Relaxed structures from a DFT study of an N vacancy near the interface of Si3N4 on the polar faces of Al0.25Ga0.75N

They can include metastable forms and reference structures, such as a clean host or a free molecule. Learned potentials proposed many of the starting structures, and made any amorphous part.

A periodic cell (Al40Ga110H42N291Si100, charge +2, net moment 1 μB), relaxed in HSE06:
583
Lattice="11.0371 11.4701 0 -11.9201 11.4701 0 -0.3003 -0.2072 23.7841" pbc="T T T"
H -4.182 10.322 0.023
H 7.34 10.293 0.013
N 0.038 6.631 0.53
N -1.728 12.672 0.479
N 9.757 12.668 0.469
N -0.41 18.104 0.547
N -2.31 4.406 0.67
N 4.302 11.086 0.745
N -2.749 15.882 0.683
N 0.75 3.521 0.834
N 2.122 8.902 0.841
N -0.918 9.683 0.827
N -7.175 11.074 0.772
N -4.93 13.452 0.805
N 6.55 13.452 0.793
N -8.088 14.183 0.833
N 3.39 14.189 0.823
N 0.303 14.993 0.845
N -5.831 16.498 0.768
N 5.644 16.499 0.756
N -1.356 21.151 0.838
N -3.174 7.374 0.918
N -6.237 8.042 0.919
N 5.246 8.045 0.915
N -3.614 18.844 0.929
N 1.68 20.37 0.857
N 3.101 5.806 0.965
N -4.01 10.421 1.011
N 7.477 10.418 1.004
N -10.283 11.884 0.964
N 1.192 11.889 0.956
N 2.653 17.278 0.967
Ga 8.302 13.967 1.239
Ga -1.339 7.859 1.332
Al -2.229 10.968 1.323
Al 9.255 10.971 1.326
Ga -3.18 13.97 1.252
Al 0.406 1.678 1.357
Ga -0.53 4.872 1.389
Ga -3.646 5.574 1.436
Ga 1.788 7.052 1.371
Al 0.838 10.191 1.42
Ga -5.383 11.745 1.427
Ga 6.099 11.742 1.405
Ga -8.557 12.363 1.441
Ga 2.92 12.367 1.428
Al -0.039 13.148 1.363
Ga -6.234 14.662 1.403
Ga 5.247 14.661 1.393
Ga -0.973 16.343 1.406
Ga 1.345 18.523 1.385
Ga -1.783 19.332 1.351
Al 0.398 21.66 1.435
Ga 2.579 4.095 1.458
Al 4.763 6.272 1.457
Ga -4.492 8.631 1.547
Ga -7.578 9.33 1.503
Ga 3.901 9.337 1.482
Ga 2.136 15.565 1.46
Ga -4.089 17.046 1.452
Al 4.319 17.74 1.455
Ga 6.987 8.633 1.551
N -2.684 2.514 3.249
N -2.25 10.939 3.239
N 9.231 10.937 3.244
N 0.359 1.756 3.275
N -0.514 4.846 3.303
N -1.374 7.841 3.292
N 0.863 10.077 3.328
N -0.084 13.228 3.278
N -3.126 13.989 3.26
N -0.956 16.32 3.319
N -1.817 19.313 3.31
N 0.42 21.547 3.343
N 2.577 4.053 3.405
N -3.652 5.547 3.361
N -6.652 6.33 3.377
N 4.83 6.33 3.379
N 1.734 7.113 3.369
N -7.581 9.323 3.429
N 3.901 9.324 3.411
N -5.392 11.677 3.376
N 6.089 11.673 3.36
N -8.425 12.426 3.389
N 3.055 12.426 3.375
N -6.257 14.793 3.362
N 5.222 14.792 3.351
N 2.134 15.525 3.408
N -4.091 17.019 3.377
N 1.291 18.585 3.382
N -4.529 8.614 3.455
N 6.952 8.614 3.46
Ga -1.378 1.244 3.943
Ga -2.274 4.287 3.945
Al 3.043 5.829 3.916
Ga -0.93 9.646 3.928
Ga -10.232 11.919 3.921
Ga 1.248 11.916 3.91
Ga -1.822 12.712 3.944
Ga -4.92 13.485 3.931
Ga 6.559 13.481 3.918
Al 2.601 17.301 3.922
Ga -1.372 21.12 3.942
Ga 0.804 3.522 3.962
Ga -0.031 6.607 3.988
Ga -3.145 7.341 3.973
Al -6.26 8.08 4.016
Al 5.216 8.081 4.013
Al 2.142 8.854 3.99
Ga -4.023 10.435 3.97
Ga 7.456 10.437 3.97
Ga -7.131 11.145 4.04
Ga 4.349 11.143 4.025
Ga -8.015 14.227 3.991
Ga 3.465 14.224 3.982
Ga 0.362 14.991 3.968
Ga -2.715 15.758 3.96
Al -5.83 16.527 3.98
Al 5.65 16.526 3.97
Ga -0.473 18.08 4.002
Ga -3.588 18.813 3.989
Al 1.699 20.325 4.007
N 3.005 5.841 5.847
N -1.376 1.225 5.9
N 0.78 3.542 5.92
N -2.222 4.298 5.898
N -5.367 5.043 5.856
N -0.027 6.556 5.94
N -3.138 7.359 5.911
N -6.282 8.13 5.897
N 5.196 8.128 5.896
N -9.312 8.853 5.914
N 2.169 8.85 5.894
N -0.939 9.65 5.881
N -4.051 10.456 5.924
N 7.429 10.456 5.927
N -10.222 11.929 5.901
N 1.258 11.93 5.886
N -1.82 12.698 5.899
N -4.924 13.431 5.908
N 6.552 13.427 5.895
N -8.018 14.221 5.936
N 3.459 14.219 5.926
N 0.336 15.016 5.928
N -2.66 15.772 5.915
N -5.804 16.512 5.87
N 2.559 17.316 5.856
N -3.579 18.83 5.933
N -1.38 21.12 5.9
N -7.104 11.132 5.994
N 4.375 11.128 5.98
N -0.469 18.032 5.958
Ga -2.713 2.499 6.507
Ga 2.573 4.051 6.519
Al -0.491 4.8 6.519
Ga -3.599 5.557 6.491
Ga -6.698 6.32 6.508
Ga 4.777 6.317 6.512
Al 1.726 7.091 6.484
Ga -1.36 7.871 6.527
Ga -4.495 8.644 6.499
Ga 6.976 8.647 6.502
Al -7.577 9.367 6.525
Al 3.896 9.365 6.516
Ga 0.836 10.144 6.538
Ga -2.262 10.915 6.54
Ga 9.215 10.918 6.548
Al -5.364 11.686 6.532
Al 6.109 11.685 6.525
Ga -0.051 13.203 6.549
Ga -3.151 13.969 6.517
Ga -6.246 14.727 6.537
Ga 5.234 14.728 6.522
Ga 2.135 15.519 6.512
Al -0.93 16.276 6.531
Ga -4.041 17.024 6.504
Al 1.284 18.566 6.5
Ga -1.801 19.344 6.543
Ga 0.39 1.739 6.557
Ga -10.643 10.149 6.556
Ga -8.462 12.436 6.564
Ga 3.017 12.431 6.551
N -0.481 4.787 8.417
N -3.645 5.553 8.429
N 1.734 7.09 8.378
N -4.523 8.627 8.446
N -7.55 9.333 8.42
N 3.925 9.327 8.409
N -5.37 11.693 8.442
N 6.1 11.686 8.434
N -0.913 16.274 8.439
N 1.282 18.569 8.403
N 0.423 1.699 8.533
N -2.715 2.499 8.454
N 2.618 4.006 8.484
N -6.646 6.317 8.472
N 4.836 6.309 8.478
N -1.365 7.907 8.471
N 6.948 8.629 8.456
N -10.632 10.189 8.547
N 0.851 10.187 8.514
N -2.259 10.915 8.495
N 9.219 10.911 8.513
N -8.491 12.472 8.53
N 2.989 12.466 8.517
N -0.017 13.167 8.524
N -3.148 13.979 8.467
N -6.277 14.752 8.502
N 5.199 14.755 8.484
N 2.18 15.475 8.477
N -4.077 17.02 8.453
N -1.809 19.381 8.505
Ga -2.273 4.31 9.022
Al -5.363 5.034 9.041
Ga -0.032 6.599 9.019
Ga -3.156 7.357 9.009
Al -6.244 8.091 9.018
Al 5.219 8.085 9.017
Ga -2.698 15.778 9.037
Ga -0.474 18.08 9.049
Ga -3.61 18.833 8.998
Ga -1.384 1.24 9.109
Ga 0.85 3.516 9.128
Ga 3.027 5.812 9.086
Ga -9.31 8.862 9.115
Ga 2.155 8.852 9.099
Ga -4.042 10.407 9.079
Ga 7.428 10.416 9.083
Ga -7.155 11.142 9.057
Ga 4.314 11.13 9.054
Ga -1.823 12.702 9.105
Ga -4.923 13.472 9.1
Ga 6.546 13.47 9.082
Al -8.015 14.229 9.101
Al 3.469 14.22 9.081
Ga 0.414 14.976 9.11
Al -5.804 16.5 9.052
Ga 2.591 17.282 9.072
Ga -0.912 9.688 9.181
Al -10.195 11.929 9.17
Al 1.285 11.916 9.155
Ga -1.358 21.165 9.197
N -2.278 4.312 10.948
N -5.347 5.005 10.941
N -0.01 6.634 10.945
N -3.126 7.377 10.919
N -6.255 8.089 10.908
N 5.204 8.076 10.908
N -3.592 18.854 10.929
N 2.979 5.838 11.039
N -4.037 10.41 11.046
N 4.269 11.039 11
N -7.196 11.062 11
N -8.004 14.238 11.005
N 3.476 14.223 10.984
N -2.669 15.795 10.981
N -5.761 16.468 10.958
N 2.524 17.307 11.022
N -0.466 18.145 11.027
N -1.404 1.292 11.056
N 0.828 3.494 11.129
N -9.281 8.813 11.096
N 2.177 8.798 11.072
N 7.43 10.414 11.055
N -10.222 11.922 11.1
N 1.256 11.912 11.082
N -1.838 12.764 11.054
N -4.85 13.461 11.084
N 6.602 13.451 11.058
N 0.392 14.957 11.111
N -0.915 9.749 11.205
N -1.369 21.207 11.307
Ga -0.505 4.862 11.522
Ga -6.689 6.282 11.533
Ga 6.953 8.609 11.534
Ga -0.89 16.34 11.541
Al -2.688 2.582 11.572
Ga -3.608 5.619 11.577
Ga 4.793 6.262 11.554
Ga -1.371 7.892 11.598
Ga -4.478 8.592 11.557
Al -7.52 9.284 11.586
Al 3.918 9.258 11.588
Ga -5.434 11.64 11.591
Ga 6.017 11.646 11.588
Al -0.073 13.163 11.628
Al -3.097 14.055 11.596
Ga -6.238 14.694 11.631
Ga 5.237 14.703 11.609
Ga -4.025 17.073 11.55
Ga -1.866 19.371 11.586
Al 0.36 1.711 11.651
Al 1.674 7.063 11.672
Ga -2.335 11.02 11.74
Ga -8.426 12.444 11.701
Ga 3.041 12.427 11.692
Ga 2.177 15.507 11.716
Al 1.266 18.554 11.68
Ga 2.609 4.057 11.781
Ga 9.115 11.049 11.778
Ga -10.509 10.131 11.874
Ga 0.943 10.106 11.859
H 0.244 1.498 13.229
H -0.187 12.957 13.209
H -8.161 12.602 13.293
H 3.276 12.603 13.28
N -2.535 2.949 13.376
N -6.512 6.127 13.44
N -4.482 8.27 13.446
N 6.916 8.272 13.424
N -5.824 11.474 13.423
N 5.642 11.517 13.423
N -2.89 14.454 13.41
N -3.594 17.313 13.449
N -0.681 5.191 13.452
N -3.404 5.764 13.497
N 5.055 6.073 13.455
N 1.395 7.134 13.548
N -1.479 7.803 13.491
N -0.866 16.608 13.547
N 4.041 8.667 13.551
N -7.343 8.757 13.554
N 2.454 15.722 13.614
N 1.175 18.615 13.58
N 2.953 4.279 13.66
N -6.345 14.602 13.729
N 5.099 14.635 13.728
N -9.886 9.831 13.813
N 1.565 9.809 13.813
N -2.893 11.485 13.803
N 8.567 11.491 13.813
H -0.384 15.729 13.796
H -0.018 4.524 13.873
Si -2.323 4.565 13.927
H 4.249 9.598 13.944
H -7.069 9.695 13.896
Si -3.071 7.404 14.006
Si -5.967 7.618 14.036
Si 5.447 7.599 14.047
H -5.377 14.842 13.963
H 6.064 14.903 13.951
Si -2.601 16.061 13.967
Si -3.602 18.934 13.955
Si -0.213 6.827 14.114
Si -7.369 16.103 14.219
Si 4.061 16.137 14.166
H 0.457 2.644 14.302
Si 2.374 8.328 14.314
Si -8.969 8.433 14.309
H -2.158 10.986 14.352
H 9.302 11.007 14.373
Si -6.328 12.811 14.437
H -0.02 13.928 14.377
Si -4.517 11.199 14.485
Si 6.941 11.237 14.486
Si 5.143 12.842 14.452
Si -3.071 13.196 14.566
Si 8.391 13.222 14.574
Si 0.185 17.73 14.586
N 0.561 3.38 15.009
Si 1.722 15.215 15.047
Si 2.177 3.905 15.126
Si -10.56 10.599 15.114
Si 0.886 10.564 15.115
N -4.66 12.876 15.118
N 6.803 12.893 15.147
N 0.108 14.693 15.053
N 1.078 12.232 15.384
N -10.382 12.268 15.379
N -1.227 22.105 15.523
N -2.273 4.304 15.593
N -0.812 10.615 15.55
N -2.648 15.807 15.625
N -3.373 19.412 15.621
N 5.723 7.657 15.749
N -3.007 7.853 15.712
N -8.543 14.214 15.703
N 2.925 14.163 15.669
N -1.375 1.832 15.762
N -5.775 7.649 15.752
N -4.884 10.186 15.786
N 6.589 10.202 15.768
N -7.256 11.94 15.767
N 4.212 11.936 15.776
N -1.855 13.258 15.814
N -0.384 6.782 15.867
N -7.212 16.307 15.946
N 4.126 16.342 15.894
N -0.78 18.225 15.921
Si -0.855 3.454 16.024
N -8.651 8.021 15.997
N 2.831 8.036 16
N 1.299 16.783 15.983
Si -0.09 0.804 16.124
Si -8.888 12.655 16.146
Si -1.304 14.853 16.075
H -2.443 5.088 16.207
Si -0.55 12.235 16.158
Si 2.572 12.607 16.154
N 1.948 5.251 16.254
Si -4.43 8.595 16.289
Si 7.058 8.628 16.258
H -2.79 16.583 16.255
Si -7.085 7.939 16.746
Si 4.396 7.926 16.748
N -10.173 10.003 16.745
Si -2.082 19.071 16.731
Si -1.671 7.571 16.751
N 1.288 9.995 16.752
Si -6.2 10.875 16.779
Si 5.265 10.872 16.773
Si -7.383 14.817 16.843
Si 3.986 14.868 16.832
H -5.504 13.526 16.927
H 5.892 13.644 16.921
Si 2.863 16.956 16.926
Si 0.491 5.746 17.009
Si 3.441 5.396 17.055
Si -0.054 17.143 17.128
Si -0.359 10.171 17.171
Si -0.783 21.673 17.151
Si 2.52 9.142 17.45
N -7.232 9.577 17.37
N 4.257 9.57 17.375
N -0.409 4.211 17.465
Si -8.956 9.151 17.47
N -0.849 15.611 17.523
N -6.23 13.829 17.578
N 5.149 13.897 17.58
H -4.67 6.055 17.692
H -5.089 17.513 17.654
N -0.132 0.313 17.849
N -1.181 8.895 17.803
N -9.327 12.832 17.786
N 2.099 12.849 17.776
N -1.593 20.378 17.78
N -2.078 6.42 17.943
N 4.068 6.702 17.947
N -0.589 11.761 17.879
N 2.806 15.546 17.927
N -2.503 17.901 17.909
N 3.522 18.178 17.919
N -4.401 8.768 18.003
N 7.115 8.789 17.972
N -5.078 11.594 18.037
N 6.388 11.628 18.009
N 3.5 4.009 18.059
H -9.883 12.097 18.193
H 1.566 12.104 18.201
N 0.603 6.741 18.443
H 8.315 13.606 18.492
N 0.166 18.178 18.481
Si -3.55 5.989 18.648
H -3.215 13.588 18.603
Si -3.986 17.462 18.628
Si -4.119 10.356 18.737
Si 7.365 10.394 18.707
Si -9.241 14.204 18.797
Si 2.143 14.231 18.776
Si -1.419 3.89 18.9
N -1.825 2.208 18.961
Si -6.026 12.756 19.015
Si 5.428 12.777 18.985
N -2.29 13.652 19.015
Si -1.88 15.324 18.974
N -3.132 4.42 19.187
Si -0.911 6.508 19.231
N -9.385 8.834 19.192
N 2.112 8.843 19.181
N -3.567 15.904 19.198
Si -1.105 0.692 19.269
N 8.979 10.682 19.326
Si -1.563 12.127 19.302
Si -1.373 17.986 19.254
N -2.512 10.654 19.366
Si 6.502 8.145 19.543
Si -1.377 9.283 19.498
Si -1.817 20.777 19.481
Si -4.984 8.115 19.564
Si 3.803 17.742 19.646
Si 4.276 6.285 19.672
N 1.311 3.033 19.826
Si 1.601 7.265 19.791
N -6.945 11.401 19.808
N 4.507 11.434 19.771
N 0.802 14.502 19.841
Si 1.159 18.733 19.832
N -0.55 4.971 19.931
N 3.338 13.818 19.919
N -8.09 13.758 19.967
N -6.496 16.38 20.028
N 4.949 16.375 19.966
N -1.015 16.451 19.953
N 2.569 5.866 20.123
N -3.989 6.851 20.098
N -6.602 7.914 20.081
N 4.9 7.941 20.101
N 6.629 9.778 20.134
N -4.423 18.343 20.064
N -1.589 7.762 20.176
N -4.852 9.742 20.171
N -5.519 13.961 20.225
N 5.927 13.96 20.207
N 2.112 17.327 20.156
N -2.041 19.256 20.163
Si -4.384 4.05 20.28
N 1.68 11.803 20.344
Si -4.826 15.537 20.299
N -0.026 9.883 20.435
Si -9.767 10.068 20.428
Si 1.717 10.071 20.415
N -9.783 11.791 20.354
N -0.476 21.364 20.433
Si 1.126 4.658 20.469
Si 0.664 16.131 20.498
Si -6.701 9.739 20.647
Si 4.769 9.76 20.628
Si 3.308 12.247 20.614
Si -7.026 14.839 20.616
Si 4.429 14.857 20.594
Si -8.149 12.2 20.654
Si 1.129 1.603 20.905
Si 0.664 13.063 20.924
H -0.833 22.181 20.944
N -0.489 0.937 20.988
H -0.389 10.681 20.97
N -0.943 12.386 21.021
Si -2.795 7.362 21.323
H 0.151 8.219 21.349
Si -3.25 18.851 21.317
N 0.693 7.357 21.397
N 0.235 18.837 21.414
H -0.307 19.699 21.358
N -8.346 9.884 21.514
N 3.135 9.899 21.501
Si 7.244 10.11 21.744
Si -4.226 10.079 21.771
N -4.144 4.32 22.017
N -3.558 11.735 22.029
N 7.929 11.755 22.003
N -4.58 15.805 22.034
N 0.772 4.825 22.18
N -1.94 6.02 22.21
N -3.29 8.73 22.175
N 8.169 8.751 22.153
N 5.521 10.178 22.219
N 4.051 15.128 22.25
N 0.31 16.304 22.201
N -2.391 17.511 22.216
N -5.959 10.136 22.251
H -4.365 12.281 22.347
H 7.125 12.307 22.319
N -7.855 12.407 22.33
N 3.616 12.435 22.292
N -7.417 15.111 22.268
Si -1.669 1.254 22.374
N 1.665 2.293 22.395
N -1.374 3.03 22.377
H -6.018 6.136 22.371
H 5.448 6.139 22.395
Si -2.124 12.716 22.393
N 1.215 13.776 22.397
N -1.824 14.502 22.384
Si -0.172 6.234 22.493
Si -0.628 17.716 22.518
Si -2.529 4.399 22.681
Si -2.973 15.878 22.697
Si -7.432 10.823 22.807
Si 4.043 10.85 22.777
Si -6.167 16.222 22.799
Si 5.314 16.221 22.789
Si 0.366 3.346 22.896
Si -8.501 13.878 22.899
Si 2.971 13.895 22.889
Si -0.09 14.818 22.909
H 1.887 8.681 23.605
H -1.265 9.459 23.589
H 1.448 20.153 23.621
H -1.695 20.928 23.6
H -3.529 7.335 23.694
H -6.508 7.89 23.684
H 4.981 7.882 23.68
H -3.967 18.79 23.703
